Relaxed surfaces of W12S24Mg9Br16O2H2 (P3)

Miller indices refer to the conventional cell with roughly a = 11.1 Å, c = 13.6 Å. A slab's termination, or an adsorbate's site, needn't be the most stable one. Unless it was free, the lattice is the bulk crystal's, which may come from another functional.

A (0001) slab (16 Br, 2 H, 9 Mg, 2 O, 24 S and 12 W atoms), relaxed in r2SCAN with the first 23 atoms held:
65
Lattice="11.081 0 0 -5.5405 9.5965 0 0 0 24.6342" pbc="T T F"
O 5.541 3.199 9.816
O 0 6.398 9.779
Br 0 0 10.543
Br -1.867 3.258 10.53
Br 1.867 3.258 10.53
Br -3.653 6.35 10.53
Br 3.652 6.35 10.53
Br -1.785 9.585 10.53
Br 1.785 9.585 10.53
H 0 6.398 10.745
H 5.541 3.199 10.782
S 5.542 0 14.146
S 2.768 1.598 14.148
S 8.313 1.598 14.148
S 0 3.194 14.148
S 5.541 3.199 14.142
S -2.771 4.8 14.146
S 2.769 4.797 14.146
S 0 6.398 14.141
S 5.541 6.401 14.148
S -2.775 7.999 14.148
S 2.774 8 14.148
S 0 0 14.162
Br 5.541 1.004 7.41
Br 0 4.225 7.368
Br 3.64 4.296 7.41
Br 7.441 4.296 7.41
Br -1.881 7.484 7.368
Br 1.882 7.484 7.368
Br 1.884 1.087 7.497
Br 9.198 1.088 7.497
Br 5.54 7.422 7.497
Mg 0 2.131 8.973
Mg 3.862 2.23 8.987
Mg 7.219 2.23 8.987
Mg 5.541 5.137 8.987
Mg -1.688 5.423 8.966
Mg 1.688 5.423 8.966
Mg 0 8.347 8.966
Mg -3.695 8.531 8.973
Mg 3.695 8.531 8.973
W 1.847 0 15.707
W 7.387 0 15.702
W -0.924 1.6 15.707
W 4.616 1.598 15.699
W 1.847 3.199 15.702
W 7.389 3.199 15.699
W -0.924 4.796 15.698
W 4.616 4.8 15.699
W -3.694 6.398 15.702
W 1.848 6.398 15.698
W -0.925 7.998 15.698
W 4.617 7.996 15.707
S 5.541 3.199 17.249
S 0 6.398 17.248
S 0 0 17.263
S 5.539 -0.001 17.253
S 2.773 1.601 17.257
S 8.308 1.601 17.257
S 0 3.202 17.256
S -2.769 4.797 17.253
S 2.771 4.8 17.253
S 5.541 6.395 17.257
S -2.768 7.996 17.256
S 2.768 7.996 17.256

A (0001) slab (16 Br, 2 H, 9 Mg, 2 O, 24 S and 12 W atoms), relaxed in r2SCAN with the first 21 atoms held:
65
Lattice="11.081 0 0 -5.5405 9.5965 0 0 0 25.0145" pbc="T T F"
S 0 0 10.493
S 2.774 1.602 10.485
S 8.307 1.601 10.485
S 0 3.199 10.484
S 5.541 3.199 10.48
S -2.767 4.798 10.481
S 2.769 4.801 10.481
S 0 6.398 10.479
S 5.541 6.393 10.485
S -2.77 7.997 10.484
S 2.77 7.997 10.484
S -0.002 9.594 10.481
Br 0 4.229 14.233
Br -1.878 7.482 14.233
Br 1.878 7.482 14.233
Br 5.54 1.008 14.272
Br 3.644 4.294 14.272
Br 7.438 4.294 14.272
Br 1.881 1.086 14.356
Br 9.2 1.086 14.356
Br 5.54 7.425 14.356
S 0 0 7.382
S 5.541 0 7.375
S 2.769 1.599 7.377
S 8.312 1.599 7.377
S 0 3.195 7.377
S 5.541 3.199 7.375
S -2.77 4.799 7.375
S 2.77 4.798 7.375
S 0 6.398 7.373
S 5.54 6.399 7.377
S -2.773 7.999 7.377
S 2.773 7.999 7.377
W 1.846 0.001 8.934
W 7.387 0 8.93
W 4.617 1.599 8.928
W 10.157 1.598 8.934
W 1.847 3.199 8.93
W 7.388 3.199 8.928
W -0.923 4.797 8.927
W 4.616 4.798 8.928
W -3.694 6.397 8.93
W 1.847 6.399 8.927
W -0.925 7.997 8.927
W 4.618 7.997 8.934
Mg 0 2.127 15.842
Mg 3.859 2.228 15.846
Mg 7.222 2.228 15.846
Mg 5.541 5.14 15.846
Mg -1.691 5.422 15.826
Mg 1.691 5.421 15.826
Mg 0 8.35 15.826
Mg -3.698 8.533 15.842
Mg 3.698 8.533 15.842
O 0 6.398 16.632
O 5.541 3.199 16.668
Br 0 0 17.428
Br -1.869 3.26 17.395
Br 1.869 3.26 17.394
Br -3.652 6.348 17.394
Br 3.652 6.348 17.395
Br -1.783 9.585 17.395
Br 1.783 9.585 17.394
H 5.541 3.199 17.632
H 0 6.398 17.596
